Relaxed structures from a DFT study of interstitial H near the interface of Al2O3 on Si(001)

They can include metastable forms and reference structures, such as a clean host or a free molecule. Learned potentials proposed many of the starting structures, and made any amorphous part.

A periodic cell (Al54H5O93Si104, charge -1), relaxed in r2SCAN:
256
Lattice="10.8885 0 0 0 10.8885 0 0.0498 0.3116 31.9149" pbc="T T T"
O 1.46 4.24 0.075
O 4.043 6.964 0.231
Si 8.451 2.481 0.452
Si 0.23 5.285 0.538
Si 5.974 10.422 0.458
Si 5.146 5.824 0.592
Si 7.709 8.752 0.641
Si 2.54 3.158 0.742
Si 3.003 8.15 0.657
Si 0.194 0.066 0.783
H 1.166 9.8 1.025
Si 6.881 1.323 1.791
Si 9.528 4.131 1.833
Si 1.348 6.94 1.834
Si 6.804 6.957 1.858
Si 4.226 9.675 1.913
Si 9.444 9.704 1.906
Si 1.394 1.583 2.048
Si 4.104 4.28 2.023
Si 2.83 0.162 3.244
Si 5.525 2.784 3.154
Si 8.204 5.565 3.16
Si 10.861 8.293 3.18
Si 8.153 0.123 3.345
Si 10.844 2.882 3.339
Si 2.688 5.629 3.317
Si 5.476 8.273 3.321
Si 6.841 4.195 4.538
Si 1.387 9.659 4.534
Si 4.162 1.502 4.618
Si 9.541 6.924 4.581
Si 9.523 1.49 4.675
Si 1.354 4.235 4.661
Si 4.078 6.951 4.66
Si 6.825 9.626 4.689
Si 0.041 0.113 5.949
Si 5.468 5.548 5.934
Si 5.469 0.13 6.016
Si 2.752 2.85 5.962
Si 8.166 2.873 5.987
Si 10.889 5.596 5.999
Si 2.715 8.325 5.973
Si 8.202 8.262 5.995
Si 1.385 1.479 7.326
Si 4.107 4.214 7.316
Si 6.816 6.903 7.333
Si 1.374 6.958 7.349
Si 9.571 9.653 7.324
Si 6.827 1.503 7.365
Si 9.533 4.223 7.351
Si 4.077 9.661 7.351
Si 2.721 0.122 8.713
Si 8.213 0.127 8.692
Si 10.897 2.839 8.688
Si 5.447 2.87 8.698
Si 2.753 5.576 8.68
Si 8.178 5.572 8.715
Si 0.02 8.315 8.707
Si 5.452 8.282 8.687
Si 4.089 1.496 10.036
Si 1.375 4.214 10.028
Si 6.837 9.648 10.035
Si 9.546 1.485 10.091
Si 6.818 4.21 10.072
Si 4.107 6.919 10.072
Si 9.536 6.967 10.051
Si 1.36 9.659 10.097
Si 5.491 0.159 11.362
Si 2.713 2.832 11.387
Si 8.148 2.836 11.443
Si 5.505 5.591 11.447
Si 10.902 5.596 11.368
Si 2.729 8.273 11.422
Si 8.179 8.303 11.439
Si 10.887 0.12 11.483
Si 4.128 4.157 12.698
Si 9.51 4.273 12.712
Si 4.15 9.669 12.673
Si 1.372 1.504 12.813
Si 6.798 1.461 12.839
Si 1.348 6.913 12.786
Si 6.872 6.948 12.858
Si 9.485 9.662 12.857
Si 2.787 5.498 14.014
Si 10.81 2.923 14.066
Si 5.495 8.405 14.106
Si 2.821 10.973 14.063
Si 5.413 2.838 14.168
Si 8.24 5.552 14.232
Si 10.841 8.255 14.17
Si 8.114 11.016 14.286
Si 4.111 6.958 15.262
Si 1.408 4.172 15.375
Si 1.395 9.66 15.369
Si 9.459 1.643 15.531
Si 6.788 4.173 15.535
Si 4.062 1.451 15.565
Si 9.56 6.925 15.692
Si 6.726 9.663 15.73
Si 0.42 0.589 16.424
Si 2.125 2.264 16.585
Si 5.647 5.882 16.641
Si 2.632 8.127 16.616
Si 0.481 5.79 16.763
Si 7.933 8.078 17.038
Si 5.548 0.413 17.108
Si 7.91 2.714 17.051
O 1.536 7.003 17.165
O 6.82 6.87 17.29
O 6.92 1.37 17.521
H 0.101 0.286 17.846
H 4.849 5.338 17.757
O 3.558 8.72 17.787
O 2.18 2.337 18.247
O 0.391 5.023 18.207
O 8.475 8.731 18.408
O 8.242 3.35 18.473
O 5.141 0.363 18.743
Al 1.037 3.617 19.249
Al 1.585 0.842 19.3
O 1.484 10.017 19.267
Al 6.978 0.875 19.424
Al 3.714 8.262 19.444
O 5.42 7.631 19.545
O 8.739 0.604 19.608
O 2.48 4.668 19.571
O 0.304 2.043 19.662
O 5.396 4.699 19.816
Al 1.139 6.04 19.753
O 7.895 5.622 19.859
Al 8.607 9.627 19.943
Al 6.229 6.167 19.993
O 2.228 7.467 19.991
Al 7.595 3.781 20.15
O 10.669 7.196 20.099
O 6.546 2.296 20.316
O 6.864 10.149 20.318
Al 0.835 8.778 20.351
Al 4.398 11.067 20.434
O 2.854 1.024 20.534
Al 9.799 1.597 20.625
Al 3.879 4.423 20.562
O 0.267 4.663 20.578
Al 9.093 6.637 20.715
O 4.26 9.369 20.718
O 10.149 9.628 20.781
Al 6.009 8.671 20.991
O 8.059 8.111 21.101
O 9.038 3.128 21.156
O 4.103 3.027 21.607
O 6.05 6.672 21.736
O 5.199 0.723 21.923
O 10.609 0.934 22.027
O 6.901 4.066 22.044
O 3.378 5.496 21.985
Al 2.794 1.894 22.082
Al 5.815 2.501 22.065
Al 10.418 4.426 22.145
O 1.343 9.219 22.099
O 9.062 5.675 22.23
O 1.505 3.107 22.375
Al 10.594 10.037 22.504
Al 4.614 6.487 22.726
O 6.217 9.139 22.761
O 7.328 1.679 22.905
Al 8.174 8.461 22.92
Al 6.649 10.934 22.906
Al 8.3 3.116 22.974
Al 2.155 4.638 22.97
O 0.7 5.597 23.046
Al 7.203 5.566 23.097
O 3.945 7.987 23.238
O 9.967 8.295 23.174
O 8.38 10.259 23.151
O 2.162 0.889 23.366
O 10.044 3.16 23.438
Al 2.387 8.787 23.406
Al 0.413 1.799 23.515
O 5.245 2.735 23.94
O 5.464 5.574 23.936
Al 10.876 6.981 23.94
O 7.618 7.123 23.941
O 10.739 10.825 24.235
O 7.916 4.333 24.317
Al 4.936 9.188 24.28
O 2.984 4.122 24.413
O 5.692 10.837 24.496
O 1.437 7.837 24.556
Al 4.741 4.222 24.692
O 3.155 9.75 24.744
Al 9.1 10.541 24.789
Al 5.038 1.44 25.086
Al 2.09 0.446 25.151
O 1.013 2.082 25.294
O 10.208 6.121 25.327
O 8.361 9.109 25.528
Al 8.842 5.022 25.619
Al 7.326 7.658 25.627
O 5.63 8.247 25.618
O 3.417 1.585 25.718
Al 2.294 3.174 25.849
O 8.441 0.698 26.046
Al 1.973 8.469 26.184
O 5.866 2.128 26.505
O 4.519 4.444 26.46
O 1.848 4.951 26.49
O 7.709 6.095 26.46
O 1.419 10.21 26.508
O 9.886 4.186 26.818
O 3.427 7.474 26.786
Al 0.278 5.723 26.858
Al 7.336 1.465 27.124
Al 3.367 5.74 27.051
O 0.725 7.506 27.086
Al 8.082 9.825 27.202
Al 5.148 8.151 27.412
Al 4.762 2.978 27.65
O 7.205 8.315 27.58
O 9.773 9.759 27.638
O 2.768 3.015 27.718
Al 9.725 2.923 28.032
Al 0.444 10.696 27.985
O 6.992 10.957 28.118
O 7.985 2.682 28.165
Al 7.587 6.636 28.185
Al 10.495 8.234 28.23
O 5.656 6.626 28.322
O 4.67 9.507 28.322
O 10.607 1.432 28.471
O 0.515 5.32 28.641
O 9.381 6.987 28.596
O 4.508 1.498 28.765
O 3.316 5.351 28.847
O 5.639 3.875 28.917
Al 1.891 4.286 28.902
O 2.037 11.099 28.912
Al 2.779 1.721 28.96
Al 5.432 10.835 29.073
O 7.976 5.266 29.3
O 0.536 9.224 29.272
Al 5.002 5.455 29.443
Al 7.307 3.674 29.522
Al 9.824 5.454 29.609
O 9.958 3.572 29.666
O 1.662 2.804 29.894
Al 10.866 2.098 30.286
Al 1.613 10.074 30.282
O 5.683 10.924 30.801
O 0.627 0.483 31.048
O 7.535 3.141 31.126
O 5.541 5.509 31.063
O 10.381 6.079 31.138
H 8.197 8.667 31.18
O 2.702 9.17 31.172
H 3.39 2.797 31.592
O 9.837 1.972 31.803

A periodic cell (Al54H5O93Si104, charge -1), relaxed in r2SCAN:
256
Lattice="10.8885 0 0 0 10.8885 0 0.0498 0.3116 31.9149" pbc="T T T"
O 1.453 4.203 0.102
O 4.064 7.005 0.18
Si 7.909 9.086 0.161
Si 5.937 10.416 0.422
Si 8.381 2.549 0.54
Si 0.243 5.267 0.561
Si 5.223 5.905 0.596
Si 10.757 0.469 0.729
Si 2.586 3.167 0.756
Si 3.022 8.117 0.767
Si 6.851 1.293 1.803
Si 6.942 7.066 1.762
Si 9.522 9.647 1.798
Si 9.534 4.154 1.884
Si 1.381 6.875 1.894
Si 1.45 1.565 2.031
Si 4.16 4.315 1.995
Si 4.285 9.637 1.961
Si 8.148 5.582 3.15
Si 2.842 0.11 3.244
Si 5.532 2.791 3.16
Si 10.889 8.269 3.174
Si 8.207 0.068 3.28
Si 10.875 2.853 3.345
Si 5.566 8.214 3.304
Si 2.738 5.587 3.351
Si 1.4 9.63 4.545
Si 4.165 1.491 4.603
Si 6.865 4.176 4.552
Si 9.534 6.902 4.56
Si 9.54 1.449 4.654
Si 1.381 4.208 4.674
Si 4.128 6.944 4.658
Si 6.869 9.6 4.665
Si 5.493 5.528 5.941
Si 0.056 0.093 5.951
Si 5.499 0.112 5.983
Si 2.77 2.824 5.974
Si 8.184 2.836 5.978
Si 0.013 5.585 5.982
Si 8.23 8.25 5.995
Si 2.742 8.294 5.97
Si 1.402 1.456 7.331
Si 4.129 4.197 7.319
Si 9.552 4.2 7.335
Si 1.392 6.936 7.345
Si 6.841 6.888 7.332
Si 4.106 9.646 7.334
Si 9.592 9.633 7.33
Si 6.845 1.476 7.359
Si 2.749 0.101 8.707
Si 8.229 0.105 8.694
Si 0.027 2.825 8.685
Si 5.471 2.85 8.695
Si 2.771 5.557 8.68
Si 8.203 5.552 8.708
Si 0.044 8.296 8.708
Si 5.475 8.268 8.682
Si 4.111 1.479 10.034
Si 1.394 4.197 10.029
Si 9.557 6.948 10.049
Si 6.856 9.63 10.039
Si 9.564 1.47 10.088
Si 6.841 4.195 10.068
Si 4.127 6.906 10.067
Si 1.386 9.642 10.095
Si 5.512 0.145 11.364
Si 2.734 2.817 11.386
Si 8.169 2.823 11.443
Si 0.035 5.582 11.37
Si 5.527 5.578 11.444
Si 2.752 8.259 11.423
Si 8.199 8.285 11.44
Si 0.02 10.996 11.478
Si 4.148 4.146 12.696
Si 9.53 4.261 12.713
Si 4.171 9.658 12.676
Si 6.819 1.449 12.84
Si 1.392 1.491 12.813
Si 1.369 6.901 12.787
Si 6.891 6.935 12.86
Si 9.506 9.65 12.855
Si 2.81 5.489 14.015
Si 10.831 2.913 14.066
Si 5.516 8.395 14.109
Si 2.841 10.962 14.065
Si 5.434 2.829 14.168
Si 8.262 5.543 14.234
Si 10.862 8.246 14.171
Si 8.137 11.006 14.287
Si 4.131 6.95 15.266
Si 1.428 4.166 15.377
Si 1.414 9.652 15.372
Si 9.482 1.635 15.533
Si 6.809 4.167 15.535
Si 4.082 1.444 15.566
Si 9.58 6.918 15.695
Si 6.747 9.656 15.733
Si 0.441 0.582 16.43
Si 2.145 2.259 16.586
Si 5.67 5.875 16.644
Si 2.652 8.12 16.619
Si 0.501 5.784 16.765
Si 7.954 8.074 17.045
Si 5.57 0.41 17.11
Si 7.933 2.712 17.051
O 1.558 6.995 17.175
O 6.84 6.864 17.301
O 6.943 1.368 17.525
H 4.872 5.329 17.758
O 3.575 8.72 17.788
H 0.125 0.288 17.856
O 2.199 2.338 18.25
O 0.406 5.021 18.213
O 8.494 8.731 18.415
O 8.261 3.353 18.474
O 5.163 0.366 18.747
Al 1.606 0.846 19.303
Al 1.062 3.621 19.252
O 1.509 10.021 19.277
Al 7 0.884 19.425
Al 3.733 8.272 19.448
O 5.441 7.644 19.548
O 8.762 0.613 19.613
O 2.505 4.676 19.567
O 0.329 2.048 19.675
Al 1.161 6.048 19.75
O 5.423 4.709 19.82
O 7.918 5.632 19.86
Al 8.63 9.636 19.946
Al 6.253 6.18 19.99
O 2.25 7.473 20
Al 7.614 3.791 20.148
O 10.69 7.203 20.101
O 6.568 2.303 20.32
O 6.887 10.159 20.325
Al 0.857 8.784 20.359
Al 4.421 11.074 20.437
O 2.876 1.031 20.537
Al 9.819 1.606 20.632
Al 3.902 4.434 20.561
O 0.299 4.671 20.587
Al 9.114 6.65 20.715
O 4.28 9.377 20.724
O 10.171 9.637 20.79
Al 6.03 8.682 20.994
O 8.081 8.122 21.107
O 9.059 3.141 21.158
O 4.124 3.037 21.604
O 6.073 6.684 21.737
O 5.218 0.734 21.928
O 10.621 0.944 22.041
O 6.922 4.078 22.047
O 3.4 5.506 21.987
Al 2.82 1.901 22.084
Al 5.836 2.513 22.064
Al 10.434 4.442 22.148
O 1.364 9.225 22.109
O 9.081 5.69 22.232
O 1.532 3.114 22.387
Al 10.617 10.046 22.514
Al 4.635 6.501 22.725
O 6.238 9.15 22.766
O 7.347 1.692 22.912
Al 8.196 8.473 22.924
Al 6.671 10.945 22.91
Al 8.32 3.13 22.977
Al 2.174 4.652 22.971
O 0.719 5.611 23.054
Al 7.224 5.581 23.098
O 3.965 7.998 23.246
O 9.987 8.306 23.181
O 8.399 10.269 23.17
O 2.183 0.896 23.367
O 10.065 3.176 23.44
Al 2.406 8.796 23.416
Al 0.438 1.819 23.515
O 5.257 2.753 23.934
O 5.485 5.591 23.936
Al 10.897 6.995 23.948
O 7.641 7.137 23.948
O 7.936 4.349 24.32
Al 4.957 9.199 24.285
O 10.769 10.826 24.25
O 2.999 4.151 24.425
O 5.711 10.85 24.499
O 1.454 7.851 24.57
Al 4.76 4.239 24.689
O 3.171 9.76 24.755
Al 9.126 10.549 24.805
Al 5.059 1.457 25.081
Al 2.108 0.458 25.152
O 1.033 2.096 25.294
O 10.231 6.135 25.338
Al 8.859 5.038 25.623
Al 7.351 7.674 25.634
O 5.655 8.264 25.623
O 8.392 9.12 25.551
O 3.438 1.6 25.711
Al 2.315 3.184 25.849
O 8.469 0.71 26.066
Al 1.998 8.486 26.196
O 5.896 2.154 26.491
O 4.547 4.463 26.458
O 1.867 4.962 26.526
O 7.733 6.113 26.47
O 1.459 10.234 26.537
O 9.896 4.196 26.823
O 3.45 7.489 26.784
Al 0.293 5.747 26.87
Al 7.348 1.472 27.13
Al 3.402 5.76 27.052
O 0.747 7.528 27.107
Al 8.106 9.836 27.225
Al 5.174 8.163 27.417
Al 4.791 3.001 27.639
O 7.221 8.329 27.596
O 2.792 3.023 27.708
O 9.799 9.778 27.662
Al 9.727 2.937 28.032
Al 0.476 10.704 28.003
O 6.99 10.964 28.119
O 7.993 2.683 28.183
Al 7.607 6.651 28.198
O 5.673 6.632 28.321
Al 10.515 8.251 28.256
O 4.667 9.508 28.328
O 10.64 1.454 28.465
O 0.515 5.324 28.648
O 9.401 7.001 28.611
O 4.53 1.512 28.722
O 3.337 5.372 28.845
O 5.649 3.889 28.928
Al 1.915 4.309 28.855
Al 2.816 1.741 28.964
O 2.042 11.131 28.993
Al 5.424 10.847 29.066
O 8.003 5.267 29.297
O 0.567 9.242 29.292
Al 7.313 3.687 29.532
Al 5.017 5.476 29.46
Al 9.839 5.469 29.626
O 9.969 3.565 29.685
O 1.692 2.839 29.875
Al 10.924 2.134 30.226
Al 1.567 10.118 30.355
O 5.517 10.978 30.802
O 0.59 0.538 31.112
O 7.579 3.156 31.132
O 5.58 5.544 31.067
H 8.033 8.307 31.052
H 8.471 10.513 31.113
O 10.407 6.072 31.156
O 2.478 9.272 31.453
H 3.404 2.799 31.584
O 9.843 2.002 31.894

A periodic cell (Al54H5O93Si104, charge -1), relaxed in r2SCAN:
256
Lattice="10.8885 0 0 0 10.8885 0 0.0498 0.3116 31.9149" pbc="T T T"
O 1.47 4.246 0.022
O 4.079 7.092 0.117
Si 7.916 9.092 0.167
Si 5.963 10.437 0.445
Si 0.248 5.289 0.53
Si 8.383 2.574 0.559
Si 5.205 5.962 0.559
Si 10.729 0.448 0.707
Si 2.599 3.21 0.703
Si 3.068 8.238 0.714
Si 6.945 7.085 1.746
Si 6.857 1.322 1.818
Si 1.401 6.947 1.806
Si 9.508 9.659 1.817
Si 9.563 4.173 1.883
Si 1.467 1.57 1.954
Si 4.153 4.365 1.966
Si 4.329 9.667 1.998
Si 5.53 2.837 3.143
Si 8.164 5.604 3.132
Si 2.854 0.148 3.223
Si 0.021 8.289 3.151
Si 8.211 0.094 3.292
Si 0.017 2.853 3.313
Si 2.733 5.649 3.304
Si 5.596 8.23 3.316
Si 6.876 4.205 4.537
Si 9.551 6.928 4.542
Si 1.414 9.66 4.524
Si 4.171 1.53 4.587
Si 9.563 1.472 4.644
Si 1.395 4.242 4.634
Si 4.135 6.967 4.644
Si 6.885 9.623 4.675
Si 0.073 0.114 5.941
Si 5.502 5.553 5.929
Si 5.505 0.144 5.97
Si 2.781 2.866 5.955
Si 8.2 2.862 5.961
Si 0.025 5.604 5.959
Si 2.756 8.325 5.955
Si 8.254 8.274 5.991
Si 1.417 1.488 7.314
Si 6.86 1.502 7.344
Si 4.143 4.223 7.311
Si 9.565 4.226 7.321
Si 6.855 6.914 7.319
Si 1.405 6.958 7.325
Si 4.117 9.675 7.323
Si 9.613 9.657 7.326
Si 2.761 0.132 8.694
Si 8.243 0.13 8.683
Si 0.04 2.851 8.673
Si 5.487 2.874 8.683
Si 2.784 5.584 8.668
Si 8.216 5.577 8.696
Si 0.063 8.316 8.698
Si 5.489 8.297 8.67
Si 4.126 1.504 10.025
Si 1.408 4.223 10.018
Si 9.572 6.972 10.039
Si 6.871 9.655 10.03
Si 9.578 1.496 10.077
Si 6.855 4.22 10.057
Si 4.141 6.933 10.056
Si 1.401 9.668 10.083
Si 5.527 0.169 11.356
Si 2.749 2.841 11.377
Si 8.183 2.848 11.433
Si 0.049 5.605 11.361
Si 5.54 5.602 11.433
Si 2.768 8.286 11.414
Si 8.214 8.308 11.431
Si 0.034 0.131 11.468
Si 4.164 4.17 12.689
Si 9.544 4.284 12.705
Si 4.186 9.681 12.67
Si 1.407 1.513 12.803
Si 6.833 1.475 12.833
Si 1.384 6.926 12.777
Si 9.522 9.673 12.847
Si 6.906 6.957 12.852
Si 2.824 5.513 14.007
Si 10.844 2.934 14.057
Si 5.53 8.415 14.102
Si 2.856 10.986 14.059
Si 5.45 2.854 14.165
Si 8.275 5.564 14.228
Si 10.878 8.269 14.165
Si 8.151 0.14 14.278
Si 4.148 6.968 15.263
Si 1.441 4.189 15.366
Si 1.434 9.671 15.368
Si 9.496 1.654 15.527
Si 6.826 4.189 15.537
Si 4.097 1.469 15.562
Si 9.594 6.94 15.688
Si 6.763 9.678 15.724
Si 0.46 0.603 16.419
Si 2.157 2.284 16.577
Si 5.684 5.898 16.647
Si 2.67 8.136 16.618
Si 0.515 5.804 16.758
Si 7.967 8.095 17.037
Si 5.583 0.429 17.104
Si 7.949 2.726 17.05
O 1.572 7.014 17.17
O 6.847 6.897 17.302
O 6.957 1.382 17.523
H 0.15 0.316 17.849
H 4.889 5.353 17.764
O 3.589 8.724 17.799
O 2.192 2.361 18.242
O 0.422 5.04 18.206
O 8.51 8.749 18.408
O 8.28 3.353 18.48
O 5.177 0.381 18.744
Al 1.606 0.86 19.289
Al 1.055 3.635 19.251
O 1.502 10.035 19.288
Al 7.011 0.892 19.42
Al 3.732 8.276 19.458
O 8.773 0.616 19.611
O 2.496 4.68 19.595
O 5.435 7.631 19.594
O 0.333 2.06 19.68
O 5.415 4.711 19.83
Al 1.158 6.059 19.75
O 7.92 5.625 19.867
Al 8.64 9.639 19.942
Al 6.257 6.17 20.032
O 2.248 7.482 20.007
O 10.69 7.218 20.097
Al 7.629 3.787 20.153
O 6.575 2.306 20.322
O 6.9 10.166 20.322
Al 4.425 0.211 20.432
Al 0.858 8.791 20.365
O 2.88 1.057 20.521
Al 9.825 1.609 20.634
Al 3.901 4.439 20.578
O 0.269 4.693 20.576
Al 9.123 6.639 20.714
O 4.278 9.402 20.714
O 10.169 9.639 20.81
Al 6.022 8.711 20.987
O 8.083 8.116 21.1
O 9.067 3.141 21.167
O 4.129 3.044 21.629
O 6.1 6.643 21.783
O 5.228 0.739 21.93
O 10.618 0.942 22.044
O 3.407 5.511 22.003
Al 2.798 1.927 22.066
Al 5.846 2.511 22.075
O 6.927 4.071 22.058
O 1.377 9.226 22.12
Al 10.447 4.441 22.154
O 9.086 5.695 22.24
O 1.513 3.141 22.366
Al 10.636 10.046 22.526
Al 4.651 6.48 22.758
O 6.218 9.15 22.751
O 7.368 1.681 22.91
Al 8.208 8.456 22.905
Al 6.669 10.943 22.92
Al 8.325 3.131 22.979
Al 2.175 4.66 22.98
O 0.722 5.621 23.064
Al 7.224 5.586 23.111
O 9.998 8.313 23.187
O 8.357 10.232 23.25
O 2.172 0.917 23.346
O 3.979 7.975 23.271
Al 2.428 8.789 23.422
Al 0.418 1.808 23.529
O 10.069 3.176 23.453
O 5.294 2.741 23.967
O 5.487 5.575 23.984
Al 10.905 7.003 23.965
O 7.652 7.158 23.969
O 10.74 10.842 24.247
O 7.952 4.357 24.317
Al 4.982 9.194 24.289
O 2.997 4.123 24.416
O 5.742 10.844 24.513
O 1.464 7.863 24.586
Al 4.75 4.214 24.715
O 3.214 9.789 24.716
Al 9.125 10.512 24.849
Al 2.161 0.47 25.107
Al 5.083 1.441 25.104
O 1.043 2.076 25.303
O 10.24 6.171 25.366
Al 8.866 5.067 25.611
O 5.702 8.292 25.649
O 3.455 1.602 25.72
Al 7.395 7.689 25.665
O 8.531 9.075 25.698
Al 2.302 3.199 25.869
O 8.555 0.648 26.183
Al 1.993 8.45 26.219
O 1.438 10.237 26.438
O 4.478 4.364 26.489
O 1.843 4.962 26.497
O 7.708 6.1 26.453
O 5.889 2.063 26.56
O 9.872 4.226 26.82
O 3.463 7.45 26.769
Al 0.279 5.756 26.924
Al 3.369 5.716 27.08
Al 7.356 1.399 27.187
O 0.791 7.536 27.188
Al 5.176 8.116 27.423
Al 8.212 9.768 27.376
O 2.696 2.938 27.746
Al 4.719 2.892 27.678
O 7.25 8.292 27.674
Al 0.409 10.863 27.762
O 9.927 9.731 27.941
Al 9.681 2.983 28.015
O 7.966 2.663 28.196
Al 7.611 6.594 28.186
O 7.025 10.902 28.198
O 10.619 1.521 28.349
O 5.649 6.556 28.276
O 4.667 9.447 28.354
O 9.443 6.88 28.515
Al 10.627 8.146 28.488
O 4.408 1.379 28.722
O 0.531 5.235 28.68
Al 2.684 1.56 28.942
O 3.312 5.295 28.864
O 1.807 10.944 28.932
O 5.595 3.795 28.961
Al 1.905 4.207 28.96
Al 5.419 10.781 29.105
O 7.966 5.229 29.299
Al 5.001 5.42 29.447
Al 7.275 3.65 29.55
Al 9.819 5.413 29.627
O 9.928 3.526 29.692
O 1.646 2.688 29.922
O 0.558 8.611 29.875
Al 10.844 2.073 30.22
Al 1.413 9.952 30.39
O 5.554 10.995 30.822
O 5.565 5.565 31.046
H 8.024 8.322 31.043
O 0.439 0.446 31.053
H 8.479 10.52 31.119
O 7.561 3.162 31.157
O 10.322 6.022 31.162
H 3.45 2.893 31.527
O 2.64 9.579 31.486
O 9.826 2.008 31.9
